Relaxed structures from a DFT study of SiCl4 adsorbed on AlN(10-10), with one OH on each top Al and one H on each top N

They can include metastable forms and reference structures, such as a clean host or a free molecule. Learned potentials proposed many of the starting structures, and made any amorphous part.

A slab (Al48Cl4H24N48O12Si), relaxed in r2SCAN+rVV10 with the first 66 atoms held:
137
Lattice="10.556 0 0 -4.6852 8.7729 0 0 0 34" pbc="T T F"
H 3.759 1.331 5
H 6.495 2.793 5.001
H -1.322 4.256 5
H 1.415 5.717 5.001
H 4.154 7.18 5
H -3.665 8.642 5.001
O 1.744 0.235 5.521
O 4.482 1.697 5.521
O 7.219 3.159 5.521
O -0.599 4.622 5.521
O 2.139 6.083 5.521
O 4.877 7.546 5.521
H 8.129 1.276 6.295
H 0.311 2.738 6.295
H 3.049 4.2 6.295
H 5.787 5.662 6.295
H -2.032 7.125 6.295
H 0.706 8.587 6.295
Al 1.382 0.71 7.15
N 8.305 0.917 7.241
Al 4.12 2.172 7.15
N 0.487 2.38 7.241
Al 6.857 3.634 7.15
N 3.225 3.842 7.241
Al -0.961 5.096 7.15
N 5.963 5.304 7.241
Al 1.777 6.558 7.15
N -1.856 6.766 7.241
Al 4.515 8.021 7.15
N 0.882 8.228 7.241
Al 6.636 0.75 8.088
N 3.014 0.944 8.072
Al -1.182 2.212 8.088
N 5.751 2.406 8.072
Al 1.556 3.675 8.088
N 8.489 3.868 8.072
Al 4.293 5.137 8.088
N 0.671 5.33 8.072
Al -3.525 6.599 8.088
N 3.409 6.792 8.072
Al -0.787 8.061 8.088
N -4.409 8.254 8.072
N 6.924 0.212 9.869
Al 2.738 1.462 9.861
N -0.894 1.675 9.868
Al 5.475 2.924 9.861
N 1.844 3.137 9.868
Al -2.343 4.386 9.861
N 4.582 4.599 9.869
Al 0.395 5.848 9.861
N -3.237 6.061 9.869
Al 3.133 7.31 9.861
N -0.499 7.523 9.869
Al -4.685 8.772 9.861
Al 5.278 0.001 10.768
N 1.645 0.212 10.762
Al 8.015 1.463 10.768
N 4.383 1.675 10.762
Al 0.197 2.925 10.768
N 7.121 3.137 10.762
Al 2.935 4.387 10.768
N -0.697 4.599 10.762
Al 5.673 5.849 10.768
N 2.041 6.061 10.762
Al -2.145 7.311 10.768
N 4.778 7.523 10.762
Al 4.504 8.044 12.55
Al 1.37 0.731 12.556
N 8.295 0.945 12.555
Al 4.105 2.193 12.554
N 0.475 2.405 12.558
Al 6.846 3.655 12.554
N 3.207 3.865 12.553
Al -0.975 5.118 12.553
N 5.954 5.33 12.553
Al 1.764 6.579 12.552
N -1.866 6.795 12.563
N 0.866 8.252 12.561
Al 6.649 0.731 13.447
N 5.754 2.399 13.449
Al 4.303 5.118 13.442
N 3.412 6.796 13.444
N 3.018 0.942 13.464
Al -1.172 2.194 13.458
Al 1.563 3.657 13.461
N -2.064 3.87 13.456
N 0.667 5.333 13.451
Al 7.041 6.579 13.459
Al -0.775 8.04 13.468
N -4.408 8.254 13.453
Al 10.541 0.017 15.234
N 6.923 0.214 15.236
Al 2.721 1.491 15.244
N 9.656 1.67 15.244
Al 5.472 2.946 15.228
Al -2.35 4.412 15.241
N 4.584 4.588 15.207
Al 0.392 5.86 15.238
N -3.233 6.067 15.247
Al 3.131 7.327 15.229
N 1.834 3.135 15.251
N -0.497 7.525 15.282
N 2.069 6.035 16.039
N 1.648 0.205 16.08
N 4.399 1.653 16.101
N 7.142 3.109 16.072
Al 2.961 4.369 16.144
N -0.688 4.589 16.086
N 4.798 7.486 16.078
Al 0.608 8.769 16.133
Al 8.026 1.45 16.153
Al 0.192 2.911 16.177
Al 5.681 5.805 16.159
Al -2.16 7.307 16.169
H 1.443 0.528 17.034
H 4.216 2.01 17.048
H 6.939 3.494 17.006
H 1.879 6.189 17.047
H 4.634 7.796 17.042
H -0.789 4.896 17.062
O 6.027 5.198 17.732
O 8.054 0.809 17.784
O 0.235 2.304 17.791
O 3.363 3.909 17.763
O -1.935 6.941 17.838
O 1.061 8.427 17.858
H 6.647 0.049 18.09
H 5.28 4.843 18.23
H 0.944 7.524 18.344
H 8.687 1.166 18.416
H 0.539 2.847 18.523
H 2.79 4.25 18.464
Cl 0.979 5.739 18.954
Si -2.431 7.101 19.339
Cl 6.261 7.979 19.389
Cl -2.491 5.348 20.343
Cl -1.232 8.402 20.347

A slab (Al48Cl4H24N48O12Si), relaxed in r2SCAN+rVV10 with the first 66 atoms held:
137
Lattice="10.556 0 0 -4.6852 8.7729 0 0 0 34" pbc="T T F"
H 3.759 1.331 5
H 6.495 2.793 5.001
H -1.322 4.256 5
H 1.415 5.717 5.001
H 4.154 7.18 5
H -3.665 8.642 5.001
O 1.744 0.235 5.521
O 4.482 1.697 5.521
O 7.219 3.159 5.521
O -0.599 4.622 5.521
O 2.139 6.083 5.521
O 4.877 7.546 5.521
H 8.129 1.276 6.295
H 0.311 2.738 6.295
H 3.049 4.2 6.295
H 5.787 5.662 6.295
H -2.032 7.125 6.295
H 0.706 8.587 6.295
Al 1.382 0.71 7.15
N 8.305 0.917 7.241
Al 4.12 2.172 7.15
N 0.487 2.38 7.241
Al 6.857 3.634 7.15
N 3.225 3.842 7.241
Al -0.961 5.096 7.15
N 5.963 5.304 7.241
Al 1.777 6.558 7.15
N -1.856 6.766 7.241
Al 4.515 8.021 7.15
N 0.882 8.228 7.241
Al 6.636 0.75 8.088
N 3.014 0.944 8.072
Al -1.182 2.212 8.088
N 5.751 2.406 8.072
Al 1.556 3.675 8.088
N 8.489 3.868 8.072
Al 4.293 5.137 8.088
N 0.671 5.33 8.072
Al -3.525 6.599 8.088
N 3.409 6.792 8.072
Al -0.787 8.061 8.088
N -4.409 8.254 8.072
N 6.924 0.212 9.869
Al 2.738 1.462 9.861
N -0.894 1.675 9.868
Al 5.475 2.924 9.861
N 1.844 3.137 9.868
Al -2.343 4.386 9.861
N 4.582 4.599 9.869
Al 0.395 5.848 9.861
N -3.237 6.061 9.869
Al 3.133 7.31 9.861
N -0.499 7.523 9.869
Al -4.685 8.772 9.861
Al 5.278 0.001 10.768
N 1.645 0.212 10.762
Al 8.015 1.463 10.768
N 4.383 1.675 10.762
Al 0.197 2.925 10.768
N 7.121 3.137 10.762
Al 2.935 4.387 10.768
N -0.697 4.599 10.762
Al 5.673 5.849 10.768
N 2.041 6.061 10.762
Al -2.145 7.311 10.768
N 4.778 7.523 10.762
Al 1.368 0.731 12.552
N 8.293 0.944 12.558
Al 4.106 2.194 12.552
N 0.475 2.405 12.557
Al 6.844 3.656 12.552
N 3.213 3.868 12.558
Al -0.974 5.118 12.552
N 5.95 5.33 12.558
Al 1.764 6.58 12.552
N -1.867 6.792 12.557
Al 4.501 8.042 12.553
N 0.871 8.255 12.557
Al 6.647 0.731 13.459
N 3.015 0.943 13.451
Al -1.171 2.192 13.459
N 5.752 2.406 13.452
Al 1.567 3.655 13.457
N -2.065 3.867 13.45
Al 4.304 5.118 13.46
N 0.672 5.33 13.451
Al -3.513 6.581 13.457
N 3.41 6.792 13.454
Al -0.775 8.042 13.457
N -4.409 8.255 13.453
Al -0.01 0.019 15.234
N 6.924 0.213 15.247
Al 2.728 1.482 15.23
N -0.894 1.674 15.248
Al 5.464 2.945 15.232
N 1.844 3.137 15.243
Al -2.353 4.408 15.229
Al 0.385 5.868 15.23
N -3.235 6.064 15.242
Al 3.123 7.331 15.235
N -0.497 7.524 15.245
N 4.581 4.601 15.251
N 1.662 0.186 16.08
N 4.398 1.65 16.078
N 7.135 3.115 16.074
N -0.682 4.573 16.076
N 2.055 6.035 16.081
N 4.793 7.498 16.083
Al 8.023 1.444 16.167
Al 0.208 2.902 16.166
Al 2.943 4.362 16.168
Al 5.687 5.828 16.168
Al -2.133 7.287 16.166
Al 0.602 8.752 16.167
H 1.461 0.538 17.024
H 4.196 1.997 17.023
H 6.937 3.459 17.02
H -0.883 4.921 17.021
H 1.851 6.387 17.023
H 4.598 7.839 17.032
O 8.199 0.896 17.801
O 0.413 2.341 17.795
O 3.118 3.768 17.79
O 5.924 5.277 17.796
O -1.931 6.703 17.788
O 0.79 8.183 17.796
H 8.916 1.274 18.322
H 1.131 2.745 18.299
H 6.686 5.648 18.258
H -1.235 7.105 18.319
H 1.493 8.583 18.32
H 3.772 4.184 18.361
Cl 6.089 8.293 19.623
Cl 3.204 6.649 19.664
Si 4.887 7.078 20.709
Cl 5.863 5.373 21.176
Cl 4.364 8.035 22.412
